Relaxed point defects in GeS (Pnma)

Each is one defect in a periodic cell, named by the atoms that it adds and removes. Nearby atoms may have rearranged, and its site needn't be the most stable one. Unless it was free, the lattice is the bulk crystal's, which may come from another functional.

Cr in place of one Ge atom (CrGe23S24, charge +2, atomic moments summing to 1.9 μB), loosely relaxed in r2SCAN+rVV10:
48
Lattice="0 -3.6045 -8.8481 0 -10.8135 0 -10.5729 0 -4.4241" pbc="T T T"
Ge -9.433 -6.308 -12.655
Ge -9.435 -9.917 -12.649
Cr -9.942 -13.509 -12.335
S -9.099 -11.704 -11.051
S -9.003 -8.106 -11.105
S -9.1 -4.516 -11.055
Ge -6.701 -4.43 -10.676
Ge -6.706 -11.714 -10.647
Ge -6.621 -8.069 -10.621
Ge -1.164 -8.104 -9.322
S -6.889 -9.9 -9.038
S -6.854 -6.245 -9.034
S -6.883 -2.681 -9.02
S -3.404 -11.744 -8.782
S -3.512 -8.12 -8.774
S -3.407 -4.503 -8.787
Ge -9.207 -9.904 -8.45
Ge -9.169 -6.286 -8.437
Ge -9.194 -2.738 -8.404
Ge -3.816 -2.719 -7.252
Ge -3.905 -9.939 -7.216
Ge -3.905 -6.317 -7.218
S -8.97 -11.731 -6.877
S -8.967 -8.082 -6.872
S -8.906 -4.516 -6.819
S -1.585 -9.89 -6.508
S -1.591 -6.304 -6.513
S -1.462 -2.706 -6.543
Ge -6.628 -4.498 -6.016
Ge -6.785 -11.618 -5.916
Ge -6.788 -8.205 -5.891
Ge -1.206 -11.653 -4.916
Ge -1.281 -8.093 -4.916
Ge -1.164 -4.546 -4.91
S -7.113 -6.296 -4.456
S -7.113 -2.698 -4.465
S -3.569 -11.774 -4.376
S -7.673 -9.925 -4.446
S -3.629 -8.113 -4.344
S -3.495 -4.519 -4.255
Ge -3.953 -9.963 -2.809
Ge -3.881 -6.35 -2.696
Ge -3.855 -2.702 -2.704
S -1.587 -9.915 -2.265
S -1.504 -6.346 -2.06
S -1.475 -2.654 -2.067
Ge -1.138 -8.21 -0.649
Ge -1.134 -0.792 -0.644

Cr in place of one Ge atom (CrGe23S24, atomic moments summing to 3.3 μB), loosely relaxed in r2SCAN+rVV10:
48
Lattice="0 -3.6045 -8.8481 0 -10.8135 0 -10.5729 0 -4.4241" pbc="T T T"
Ge -9.32 -9.895 -12.68
Ge -9.343 -6.32 -12.651
Cr -9.81 -13.525 -12.256
S -8.943 -8.112 -11.119
S -9.048 -11.569 -11.043
S -9.044 -4.657 -11.002
Ge -6.696 -11.675 -10.584
Ge -6.681 -4.495 -10.591
Ge -6.578 -8.083 -10.511
S -6.917 -2.683 -8.996
S -6.875 -9.89 -8.93
S -6.83 -6.295 -8.908
S -3.483 -11.747 -8.81
S -3.566 -8.123 -8.799
S -3.446 -4.516 -8.804
Ge -9.228 -9.881 -8.401
Ge -9.186 -6.307 -8.414
Ge -9.234 -2.72 -8.399
Ge -3.799 -2.729 -7.264
Ge -3.938 -9.947 -7.23
Ge -3.931 -6.32 -7.232
S -8.982 -11.729 -6.835
S -8.979 -8.088 -6.771
S -8.922 -4.506 -6.8
S -1.426 -2.705 -6.562
S -1.612 -9.889 -6.538
S -1.618 -6.318 -6.536
Ge -6.634 -4.474 -6.08
Ge -6.775 -11.596 -5.933
Ge -6.769 -8.206 -5.913
Ge -1.221 -11.653 -4.946
Ge -1.318 -8.104 -4.925
Ge -1.203 -4.56 -4.93
S -7.001 -6.27 -4.484
S -7.035 -2.691 -4.488
S -3.593 -11.767 -4.412
S -7.56 -9.933 -4.391
S -3.681 -8.117 -4.379
S -3.561 -4.501 -4.34
Ge -3.969 -9.96 -2.817
Ge -3.953 -6.324 -2.771
Ge -3.888 -2.705 -2.758
S -1.612 -9.905 -2.275
S -1.582 -6.321 -2.13
S -1.516 -2.675 -2.128
Ge -1.162 -8.16 -0.654
Ge -1.125 -0.816 -0.664
Ge -1.21 -4.506 -0.532

Cr in place of one Ge atom (CrGe23S24, charge -2, atomic moments summing to 3.3 μB), loosely relaxed in r2SCAN+rVV10:
48
Lattice="0 -3.6045 -8.8481 0 -10.8135 0 -10.5729 0 -4.4241" pbc="T T T"
Ge -9.449 -9.876 -12.582
Ge -9.427 -6.318 -12.556
Cr -9.988 -13.522 -12.16
S -9.046 -11.586 -10.97
S -8.912 -8.094 -10.991
S -9.028 -4.612 -10.94
Ge -6.691 -11.683 -10.607
Ge -6.67 -4.463 -10.605
Ge -6.536 -8.072 -10.516
S -6.888 -2.67 -8.983
S -6.804 -9.902 -8.94
S -6.794 -6.265 -8.91
S -3.246 -11.785 -8.834
S -3.534 -8.123 -8.845
S -3.271 -4.462 -8.749
Ge -9.181 -9.884 -8.483
Ge -9.168 -6.288 -8.507
Ge -9.226 -2.701 -8.424
Ge -3.806 -9.99 -7.31
Ge -3.808 -6.289 -7.243
Ge -3.784 -2.683 -7.246
S -8.98 -11.712 -6.865
S -8.955 -8.085 -6.853
S -8.958 -4.496 -6.835
S -1.549 -9.895 -6.514
S -1.579 -6.336 -6.442
S -1.495 -2.715 -6.4
Ge -6.684 -4.473 -6.067
Ge -6.814 -11.557 -5.89
Ge -6.799 -8.217 -5.899
Ge -1.268 -11.679 -4.869
Ge -1.351 -8.113 -4.866
Ge -1.381 -4.582 -4.575
S -7.104 -6.275 -4.496
S -3.795 -4.525 -4.525
S -7.105 -2.681 -4.481
S -3.651 -11.703 -4.412
S -7.722 -9.907 -4.401
S -3.724 -8.192 -4.382
Ge -4.014 -6.326 -2.855
Ge -3.959 -2.741 -2.858
Ge -3.849 -9.962 -2.716
S -1.706 -6.28 -2.395
S -1.66 -2.773 -2.397
S -1.461 -9.917 -2.31
Ge -1.276 -4.524 -0.837
Ge -0.843 -8.426 -0.534
Ge -0.862 -0.602 -0.537

Cr in place of one Ge atom (CrGe23S24, charge -4, atomic moments summing to 3.4 μB), loosely relaxed in r2SCAN+rVV10:
48
Lattice="0 -3.6045 -8.8481 0 -10.8135 0 -10.5729 0 -4.4241" pbc="T T T"
Ge -9.347 -9.903 -12.66
Ge -9.304 -6.306 -12.647
Cr -10.053 -13.56 -12.137
S -9.048 -11.62 -11.082
S -8.841 -8.097 -11.08
S -8.977 -4.594 -11.046
Ge -6.657 -11.677 -10.633
Ge -6.627 -4.453 -10.636
Ge -6.484 -8.076 -10.486
Ge -0.952 -12.065 -9.223
S -6.908 -2.673 -9.01
S -6.82 -9.913 -8.9
S -3.588 -8.13 -8.872
S -6.784 -6.246 -8.914
S -3.301 -11.815 -8.704
S -3.359 -4.394 -8.724
Ge -9.162 -6.288 -8.483
Ge -9.198 -9.901 -8.401
Ge -9.248 -2.687 -8.397
Ge -3.826 -9.98 -7.225
Ge -3.814 -6.277 -7.244
Ge -3.891 -2.681 -7.065
S -8.943 -11.722 -6.824
S -8.918 -8.061 -6.843
S -8.93 -4.501 -6.817
S -1.555 -9.91 -6.529
S -1.592 -6.317 -6.492
S -1.591 -2.756 -6.286
Ge -6.604 -4.503 -6.102
Ge -6.638 -11.575 -6.019
Ge -6.636 -8.191 -6.032
Ge -1.361 -8.093 -4.925
Ge -1.364 -11.686 -4.81
S -3.735 -11.695 -4.462
S -7.377 -9.89 -4.528
S -7.003 -6.319 -4.509
S -3.869 -4.568 -4.489
Ge -1.462 -4.531 -4.504
S -6.969 -2.68 -4.505
S -3.723 -8.181 -4.412
Ge -4.055 -2.744 -2.855
Ge -4.02 -6.381 -2.796
Ge -3.911 -9.936 -2.688
S -1.733 -2.785 -2.454
S -1.719 -6.299 -2.367
S -1.549 -9.874 -2.317
Ge -1.334 -4.517 -0.846
Ge -1.025 -0.519 -0.482

Cr in place of one Ge atom (CrGe23S24, charge -3, atomic moments summing to 3.9 μB), loosely relaxed in r2SCAN+rVV10:
48
Lattice="0 -3.6045 -8.8481 0 -10.8135 0 -10.5729 0 -4.4241" pbc="T T T"
Ge -9.366 -9.892 -12.617
Ge -9.343 -6.293 -12.604
Cr -9.999 -13.539 -12.181
S -9.015 -11.589 -11.005
S -8.882 -8.092 -11.042
S -8.979 -4.604 -10.986
Ge -6.674 -11.665 -10.603
Ge -6.643 -4.457 -10.606
Ge -6.52 -8.072 -10.488
S -6.89 -2.666 -8.987
S -6.821 -9.888 -8.912
S -3.566 -8.139 -8.869
S -6.795 -6.262 -8.903
S -3.321 -11.821 -8.779
S -3.324 -4.439 -8.737
Ge -9.165 -6.282 -8.461
Ge -9.19 -9.883 -8.417
Ge -9.222 -2.68 -8.4
Ge -3.836 -9.99 -7.295
Ge -3.816 -6.298 -7.249
Ge -3.886 -2.706 -7.178
S -8.944 -11.716 -6.833
S -8.935 -8.067 -6.812
S -8.942 -4.477 -6.808
S -1.571 -9.92 -6.528
S -1.588 -6.337 -6.475
S -1.603 -2.733 -6.32
Ge -6.644 -4.463 -6.066
Ge -6.678 -11.552 -5.966
Ge -6.679 -8.174 -5.994
Ge -1.355 -8.117 -4.906
Ge -1.333 -11.7 -4.849
S -7.459 -9.881 -4.478
S -7.029 -6.285 -4.503
S -3.848 -4.567 -4.506
Ge -1.436 -4.552 -4.539
S -7.011 -2.652 -4.489
S -3.705 -11.693 -4.404
S -3.733 -8.185 -4.403
Ge -4.011 -2.758 -2.863
Ge -4.022 -6.349 -2.841
Ge -3.903 -9.944 -2.732
S -1.712 -6.292 -2.394
S -1.706 -2.806 -2.44
S -1.523 -9.913 -2.33
Ge -1.303 -4.534 -0.842
Ge -0.931 -8.491 -0.483
Ge -0.947 -0.548 -0.489

Cr in place of one Ge atom (CrGe23S24, charge -1, atomic moments summing to 3.9 μB), loosely relaxed in r2SCAN+rVV10:
48
Lattice="0 -3.6045 -8.8481 0 -10.8135 0 -10.5729 0 -4.4241" pbc="T T T"
Ge -9.324 -9.905 -12.615
Ge -9.336 -6.287 -12.6
Cr -9.969 -13.524 -12.296
S -8.921 -8.094 -11.074
S -9.022 -11.587 -10.989
S -9.006 -4.604 -10.979
Ge -6.691 -11.673 -10.57
Ge -6.665 -4.476 -10.592
Ge -6.551 -8.071 -10.496
S -6.897 -2.681 -8.976
S -6.842 -9.877 -8.913
S -6.812 -6.28 -8.901
S -3.432 -11.753 -8.813
S -3.554 -8.13 -8.801
S -3.407 -4.531 -8.797
Ge -9.18 -6.282 -8.452
Ge -9.212 -9.885 -8.44
Ge -9.23 -2.715 -8.423
Ge -3.841 -2.739 -7.273
Ge -3.907 -9.965 -7.244
Ge -3.907 -6.32 -7.233
S -8.99 -11.729 -6.856
S -8.975 -8.068 -6.812
S -8.936 -4.495 -6.809
S -1.594 -9.902 -6.521
S -1.603 -6.334 -6.511
S -1.506 -2.715 -6.515
Ge -6.656 -4.472 -6.068
Ge -6.768 -8.2 -5.952
Ge -6.782 -11.56 -5.942
Ge -1.249 -11.68 -4.925
Ge -1.317 -8.116 -4.901
Ge -1.269 -4.57 -4.868
S -7.628 -9.899 -4.457
S -7.022 -6.277 -4.483
S -7.046 -2.671 -4.494
S -3.62 -11.75 -4.391
S -3.681 -8.146 -4.366
S -3.643 -4.513 -4.401
Ge -3.928 -9.962 -2.764
Ge -3.949 -6.328 -2.782
Ge -3.905 -2.729 -2.777
S -1.56 -9.912 -2.246
S -1.602 -6.31 -2.205
S -1.556 -2.721 -2.207
Ge -1.067 -8.19 -0.616
Ge -1.217 -4.517 -0.628
Ge -1.028 -0.825 -0.64

Cr in place of one Ge atom (CrGe23S24, charge +1, atomic moments summing to 2.6 μB), loosely relaxed in r2SCAN+rVV10:
48
Lattice="0 -3.6045 -8.8481 0 -10.8135 0 -10.5729 0 -4.4241" pbc="T T T"
Ge -9.368 -9.904 -12.676
Ge -9.39 -6.303 -12.666
Cr -9.936 -13.493 -12.343
S -9.108 -11.683 -11.058
S -8.992 -8.102 -11.113
S -9.115 -4.514 -11.06
Ge -6.704 -11.718 -10.612
Ge -6.605 -8.079 -10.582
Ge -6.696 -4.436 -10.638
Ge -1.179 -8.11 -9.315
S -6.894 -9.907 -8.999
S -6.849 -6.255 -8.997
S -6.896 -2.684 -8.985
S -3.422 -11.758 -8.79
S -3.54 -8.129 -8.787
S -3.41 -4.51 -8.796
Ge -9.223 -9.889 -8.42
Ge -9.183 -6.277 -8.423
Ge -9.22 -2.727 -8.39
Ge -3.809 -2.733 -7.253
Ge -3.917 -9.949 -7.218
Ge -3.918 -6.325 -7.225
S -8.975 -11.729 -6.846
S -8.969 -8.074 -6.833
S -8.906 -4.508 -6.785
S -1.454 -2.711 -6.559
S -1.597 -9.893 -6.54
S -1.609 -6.319 -6.539
Ge -6.637 -4.473 -6.032
Ge -6.796 -11.588 -5.919
Ge -6.789 -8.2 -5.904
Ge -1.2 -11.657 -4.947
Ge -1.289 -8.104 -4.933
Ge -1.154 -4.569 -4.932
S -7.051 -6.285 -4.453
S -7.078 -2.674 -4.458
S -3.566 -11.778 -4.399
S -7.669 -9.908 -4.431
S -3.644 -8.115 -4.365
S -3.508 -4.52 -4.273
Ge -3.951 -9.966 -2.828
Ge -3.899 -6.347 -2.717
Ge -3.86 -2.703 -2.725
S -1.576 -9.922 -2.271
S -1.507 -6.358 -2.055
S -1.47 -2.664 -2.07
Ge -1.126 -0.801 -0.651
Ge -1.148 -8.222 -0.649

Cr in place of one Ge atom (CrGe23S24, charge +1, atomic moments summing to 2.6 μB), relaxed in HSE06:
48
Lattice="0 -3.6045 -8.8481 0 -10.8135 0 -10.5729 0 -4.4241" pbc="T T T"
Ge -9.354 -9.903 -12.678
Ge -9.378 -6.308 -12.674
Cr -9.946 -13.502 -12.332
S -9.128 -11.688 -11.063
S -8.98 -8.102 -11.112
S -9.135 -4.522 -11.062
Ge -6.738 -11.719 -10.618
Ge -6.613 -8.079 -10.573
Ge -6.734 -4.43 -10.645
Ge -1.189 -8.117 -9.298
S -6.92 -9.911 -9.006
S -6.865 -6.245 -9.008
S -6.933 -2.684 -8.999
S -3.406 -11.768 -8.784
S -3.541 -8.128 -8.794
S -3.383 -4.498 -8.79
Ge -9.234 -9.881 -8.416
Ge -9.183 -6.277 -8.415
Ge -9.238 -2.725 -8.384
Ge -3.903 -9.946 -7.222
Ge -3.901 -6.323 -7.233
Ge -3.802 -2.734 -7.238
S -8.992 -11.723 -6.848
S -8.978 -8.072 -6.823
S -8.913 -4.505 -6.782
S -1.602 -6.321 -6.551
S -1.453 -2.705 -6.555
S -1.593 -9.888 -6.544
Ge -6.653 -4.474 -6.024
Ge -6.821 -11.567 -5.917
Ge -6.803 -8.219 -5.899
Ge -1.182 -11.647 -4.95
Ge -1.273 -8.101 -4.944
Ge -1.14 -4.574 -4.945
S -7.079 -2.663 -4.453
S -3.535 -11.778 -4.403
S -7.694 -9.908 -4.42
S -3.616 -8.12 -4.37
S -7.05 -6.296 -4.448
S -3.472 -4.521 -4.263
Ge -3.926 -9.968 -2.839
Ge -3.876 -6.356 -2.725
Ge -3.827 -2.698 -2.724
S -1.57 -9.921 -2.282
S -1.458 -2.664 -2.052
S -1.502 -6.365 -2.041
Ge -1.161 -8.236 -0.655
Ge -1.133 -0.791 -0.659

Cr in place of one Ge atom (CrGe23S24, atomic moments summing to 3.3 μB), relaxed in HSE06:
48
Lattice="0 -3.6045 -8.8481 0 -10.8135 0 -10.5729 0 -4.4241" pbc="T T T"
Ge -9.312 -9.881 -12.674
Ge -9.335 -6.332 -12.651
Cr -9.765 -13.516 -12.237
S -8.931 -8.108 -11.103
S -9.052 -11.546 -11.025
S -9.048 -4.675 -10.994
Ge -6.713 -11.668 -10.578
Ge -6.699 -4.497 -10.588
Ge -6.578 -8.083 -10.504
S -6.944 -2.684 -9.007
S -6.887 -9.886 -8.925
S -6.841 -6.291 -8.907
S -3.484 -11.754 -8.808
S -3.574 -8.125 -8.798
S -3.443 -4.509 -8.806
Ge -9.227 -9.876 -8.39
Ge -9.185 -6.307 -8.402
Ge -9.246 -2.719 -8.395
Ge -3.936 -9.948 -7.227
Ge -3.926 -6.319 -7.234
Ge -3.789 -2.731 -7.247
S -8.987 -11.728 -6.835
S -8.98 -8.086 -6.761
S -8.926 -4.503 -6.799
S -1.415 -2.704 -6.566
S -1.615 -9.887 -6.542
S -1.619 -6.325 -6.547
Ge -6.647 -4.477 -6.074
Ge -6.783 -11.587 -5.937
Ge -6.767 -8.213 -5.922
Ge -1.209 -11.652 -4.955
Ge -1.185 -4.565 -4.95
Ge -1.309 -8.103 -4.936
S -7.007 -6.28 -4.482
S -7.043 -2.684 -4.488
S -3.569 -11.769 -4.42
S -7.544 -9.926 -4.391
S -3.66 -8.117 -4.386
S -3.529 -4.504 -4.343
Ge -3.96 -9.961 -2.838
Ge -3.943 -6.326 -2.783
Ge -3.873 -2.706 -2.769
S -1.624 -9.905 -2.283
S -1.59 -6.323 -2.124
S -1.519 -2.683 -2.123
Ge -1.197 -8.165 -0.665
Ge -1.158 -0.82 -0.677
Ge -1.23 -4.509 -0.52

Cr in place of one Ge atom (CrGe23S24, charge -1, atomic moments summing to 3.9 μB), relaxed in HSE06:
48
Lattice="0 -3.6045 -8.8481 0 -10.8135 0 -10.5729 0 -4.4241" pbc="T T T"
Ge -9.308 -9.902 -12.603
Ge -9.322 -6.299 -12.599
Cr -9.963 -13.527 -12.269
S -8.902 -8.094 -11.06
S -9.022 -11.571 -10.967
S -9.007 -4.628 -10.967
Ge -6.703 -11.665 -10.561
Ge -6.681 -4.479 -10.586
Ge -6.55 -8.074 -10.477
S -6.916 -2.681 -8.984
S -6.852 -9.878 -8.898
S -6.817 -6.276 -8.895
S -3.435 -11.757 -8.816
S -3.551 -8.135 -8.805
S -3.419 -4.529 -8.805
Ge -9.213 -9.878 -8.432
Ge -9.174 -6.286 -8.444
Ge -9.233 -2.717 -8.427
Ge -3.844 -2.741 -7.266
Ge -3.902 -9.968 -7.243
Ge -3.901 -6.324 -7.239
S -8.996 -11.728 -6.866
S -8.976 -8.066 -6.809
S -8.929 -4.495 -6.815
S -1.594 -9.9 -6.526
S -1.603 -6.335 -6.514
S -1.519 -2.713 -6.515
Ge -6.659 -4.474 -6.06
Ge -6.793 -11.551 -5.954
Ge -6.776 -8.208 -5.95
Ge -1.236 -11.677 -4.934
Ge -1.309 -8.114 -4.91
Ge -1.253 -4.566 -4.89
S -7.621 -9.903 -4.469
S -7.02 -6.281 -4.478
S -7.044 -2.662 -4.494
S -3.593 -11.744 -4.393
S -3.66 -8.143 -4.367
S -3.611 -4.513 -4.398
Ge -3.919 -9.957 -2.776
Ge -3.943 -6.328 -2.788
Ge -3.893 -2.724 -2.787
S -1.566 -9.912 -2.251
S -1.605 -6.304 -2.208
S -1.553 -2.721 -2.2
Ge -1.087 -0.841 -0.66
Ge -1.105 -8.17 -0.638
Ge -1.221 -4.521 -0.618

Cr in place of one Ge atom (CrGe23S24, charge -2, atomic moments summing to 3.3 μB), relaxed in HSE06:
48
Lattice="0 -3.6045 -8.8481 0 -10.8135 0 -10.5729 0 -4.4241" pbc="T T T"
Ge -9.409 -9.859 -12.583
Ge -9.406 -6.332 -12.562
Cr -9.975 -13.518 -12.132
S -9.051 -11.561 -10.952
S -8.892 -8.094 -10.994
S -9.035 -4.635 -10.931
Ge -6.711 -11.675 -10.591
Ge -6.694 -4.469 -10.6
Ge -6.529 -8.075 -10.492
S -6.912 -2.673 -8.991
S -6.82 -9.899 -8.925
S -3.522 -8.123 -8.856
S -6.808 -6.263 -8.908
S -3.254 -11.807 -8.832
S -3.271 -4.438 -8.739
Ge -9.192 -9.877 -8.467
Ge -9.171 -6.294 -8.49
Ge -9.236 -2.702 -8.431
Ge -3.794 -9.994 -7.32
Ge -3.786 -6.286 -7.251
Ge -3.773 -2.676 -7.223
S -8.986 -11.711 -6.871
S -8.962 -8.081 -6.837
S -8.947 -4.496 -6.841
S -1.549 -9.903 -6.517
S -1.572 -6.336 -6.436
S -1.485 -2.717 -6.384
Ge -6.682 -4.472 -6.056
Ge -6.831 -11.544 -5.884
Ge -6.815 -8.235 -5.885
Ge -1.258 -11.677 -4.867
Ge -1.347 -8.118 -4.876
Ge -1.384 -4.587 -4.572
S -7.086 -6.281 -4.481
S -3.789 -4.532 -4.544
S -7.097 -2.675 -4.472
S -3.628 -11.694 -4.419
S -7.727 -9.912 -4.387
S -3.711 -8.197 -4.386
Ge -4.005 -6.319 -2.875
Ge -3.955 -2.748 -2.885
Ge -3.839 -9.963 -2.73
S -1.707 -6.278 -2.424
S -1.667 -2.785 -2.423
S -1.457 -9.915 -2.323
Ge -1.272 -4.532 -0.859
Ge -0.891 -8.43 -0.555
Ge -0.913 -0.579 -0.551

Cr in place of one Ge atom (CrGe23S24, charge -3, atomic moments summing to 3.9 μB), relaxed in HSE06:
48
Lattice="0 -3.6045 -8.8481 0 -10.8135 0 -10.5729 0 -4.4241" pbc="T T T"
Ge -9.345 -9.877 -12.613
Ge -9.333 -6.307 -12.604
Cr -9.987 -13.514 -12.136
S -9.026 -11.563 -10.987
S -8.86 -8.092 -11.037
S -8.988 -4.623 -10.989
Ge -6.701 -11.664 -10.605
Ge -6.666 -4.476 -10.612
Ge -6.514 -8.079 -10.481
S -6.918 -2.674 -9.011
S -6.834 -9.893 -8.912
S -3.544 -8.138 -8.874
S -6.808 -6.263 -8.915
S -3.312 -11.837 -8.755
S -3.304 -4.414 -8.713
Ge -9.168 -6.298 -8.456
Ge -9.203 -9.884 -8.412
Ge -9.229 -2.687 -8.405
Ge -3.82 -9.985 -7.297
Ge -3.791 -6.294 -7.254
Ge -3.881 -2.701 -7.148
S -8.934 -11.717 -6.841
S -8.92 -8.075 -6.813
S -8.924 -4.492 -6.818
S -1.579 -9.92 -6.506
S -1.584 -6.337 -6.465
S -1.64 -2.729 -6.283
Ge -6.636 -4.469 -6.059
Ge -6.669 -11.569 -5.99
Ge -6.664 -8.179 -6.008
Ge -1.364 -8.109 -4.894
Ge -1.346 -11.698 -4.826
S -7.379 -9.885 -4.508
S -7.027 -6.293 -4.497
S -3.855 -4.574 -4.517
Ge -1.446 -4.542 -4.529
S -7.012 -2.657 -4.487
S -3.712 -11.678 -4.398
S -3.73 -8.182 -4.404
Ge -4.029 -6.345 -2.853
Ge -4.021 -2.763 -2.885
Ge -3.895 -9.933 -2.727
S -1.72 -2.807 -2.471
S -1.726 -6.29 -2.422
S -1.528 -9.908 -2.343
Ge -1.301 -4.536 -0.877
Ge -0.96 -8.492 -0.487
Ge -0.968 -0.524 -0.49

Cr in place of one Ge atom (CrGe23S24, charge +4, atomic moments summing to 3.3 μB), relaxed in HSE06:
48
Lattice="0 -3.6045 -8.8481 0 -10.8135 0 -10.5729 0 -4.4241" pbc="T T T"
Ge -9.558 -9.887 -12.564
Ge -9.553 -6.388 -12.551
Cr -9.982 -13.524 -12.355
S -9.143 -11.691 -11.084
S -9.156 -4.57 -11.094
S -9.043 -8.129 -11.046
Ge -6.759 -4.445 -10.771
Ge -6.752 -11.684 -10.736
Ge -6.641 -8.07 -10.67
S -6.935 -9.896 -9.102
S -6.917 -6.243 -9.111
S -6.99 -2.676 -9.146
S -3.345 -4.502 -8.751
S -3.333 -11.725 -8.747
S -3.274 -8.11 -8.699
Ge -9.216 -9.911 -8.483
Ge -9.181 -6.304 -8.466
Ge -9.229 -2.724 -8.436
Ge -3.823 -9.928 -7.18
Ge -3.823 -6.311 -7.176
Ge -3.801 -2.71 -7.224
S -9.001 -11.725 -6.935
S -8.988 -8.101 -6.933
S -8.956 -4.52 -6.904
S -1.452 -2.695 -6.533
S -1.54 -9.885 -6.428
S -1.534 -6.292 -6.446
Ge -6.715 -4.509 -6.02
Ge -6.827 -11.627 -5.927
Ge -6.816 -8.222 -5.898
Ge -1.16 -11.674 -4.879
Ge -1.227 -8.086 -4.859
Ge -1.104 -4.513 -4.906
S -7.73 -9.936 -4.486
S -7.317 -6.302 -4.517
S -7.33 -2.717 -4.524
S -3.494 -11.779 -4.311
S -3.538 -8.105 -4.275
S -3.396 -4.513 -4.22
Ge -3.911 -9.961 -2.765
Ge -3.809 -6.325 -2.659
Ge -3.805 -2.72 -2.671
S -1.561 -9.9 -2.212
S -1.426 -2.647 -2.06
S -1.433 -6.323 -2.047
Ge -1.115 -8.19 -0.624
Ge -1.04 -4.48 -0.562
Ge -1.125 -0.787 -0.621

Cr in place of one Ge atom (CrGe23S24, charge +2, atomic moments summing to 1.9 μB), relaxed in HSE06:
48
Lattice="0 -3.6045 -8.8481 0 -10.8135 0 -10.5729 0 -4.4241" pbc="T T T"
Ge -9.442 -9.916 -12.635
Ge -9.439 -6.303 -12.646
Cr -9.97 -13.507 -12.335
S -9.008 -8.103 -11.098
S -9.124 -4.517 -11.056
S -9.123 -11.702 -11.049
Ge -6.744 -11.709 -10.661
Ge -6.742 -4.425 -10.688
Ge -6.639 -8.073 -10.627
Ge -1.166 -8.106 -9.305
S -6.924 -9.899 -9.053
S -6.889 -6.241 -9.055
S -6.929 -2.675 -9.042
S -3.379 -11.757 -8.766
S -3.5 -8.123 -8.764
S -3.37 -4.497 -8.775
Ge -9.222 -9.898 -8.454
Ge -9.175 -6.281 -8.431
Ge -9.212 -2.729 -8.409
Ge -3.885 -9.942 -7.205
Ge -3.877 -6.317 -7.21
Ge -3.812 -2.728 -7.235
S -8.987 -11.726 -6.888
S -8.977 -8.08 -6.876
S -8.927 -4.508 -6.83
S -1.571 -9.891 -6.509
S -1.57 -6.313 -6.521
S -1.46 -2.708 -6.542
Ge -6.661 -4.496 -6.01
Ge -6.804 -11.598 -5.924
Ge -6.797 -8.216 -5.898
Ge -1.186 -11.655 -4.917
Ge -1.252 -8.099 -4.92
Ge -1.126 -4.558 -4.925
S -7.707 -9.918 -4.457
S -7.14 -6.305 -4.463
S -7.138 -2.681 -4.472
S -3.531 -11.777 -4.37
S -3.587 -8.114 -4.345
S -3.434 -4.524 -4.231
Ge -3.926 -9.961 -2.819
Ge -3.848 -6.36 -2.694
Ge -3.814 -2.699 -2.696
S -1.578 -9.915 -2.271
S -1.489 -6.362 -2.036
S -1.453 -2.647 -2.047
Ge -1.142 -8.231 -0.651
Ge -1.128 -0.78 -0.65

Cr in place of one Ge atom (CrGe23S24, charge -4, atomic moments summing to 2.4 μB), relaxed in HSE06:
48
Lattice="0 -3.6045 -8.8481 0 -10.8135 0 -10.5729 0 -4.4241" pbc="T T T"
Ge -9.423 -9.87 -12.563
Ge -9.463 -6.337 -12.58
Cr -9.977 -13.516 -12.113
S -9.041 -11.575 -10.961
S -8.859 -8.091 -10.99
S -9.033 -4.635 -10.971
Ge -6.642 -4.472 -10.688
Ge -6.637 -11.691 -10.644
Ge -6.495 -8.082 -10.5
S -6.857 -2.692 -9.043
S -6.777 -9.927 -8.93
S -6.765 -6.25 -8.924
S -3.533 -8.117 -8.84
S -3.228 -11.808 -8.735
S -3.241 -4.417 -8.708
Ge -9.133 -6.286 -8.555
Ge -9.165 -9.895 -8.52
Ge -9.199 -2.703 -8.476
Ge -3.784 -9.981 -7.235
Ge -3.787 -6.271 -7.21
Ge -3.778 -2.68 -7.121
S -8.992 -11.721 -6.912
S -8.935 -8.074 -6.889
S -8.941 -4.505 -6.883
S -1.534 -9.897 -6.496
S -1.569 -6.343 -6.436
S -1.422 -2.727 -6.351
Ge -6.682 -4.506 -6.101
Ge -6.847 -11.536 -5.939
Ge -6.815 -8.275 -5.906
Ge -1.293 -11.69 -4.831
Ge -1.401 -8.112 -4.833
S -3.809 -4.504 -4.569
Ge -1.39 -4.543 -4.568
S -3.763 -8.19 -4.451
S -7.095 -6.298 -4.484
S -7.152 -2.687 -4.535
S -3.66 -11.672 -4.423
S -7.755 -9.92 -4.366
Ge -4.05 -6.339 -2.908
Ge -3.976 -2.708 -2.886
Ge -3.895 -9.899 -2.606
S -1.769 -6.323 -2.408
S -1.679 -2.787 -2.445
S -1.505 -9.908 -2.274
Ge -1.318 -4.547 -0.882
Ge -0.869 -8.457 -0.485
Ge -0.869 -0.502 -0.439
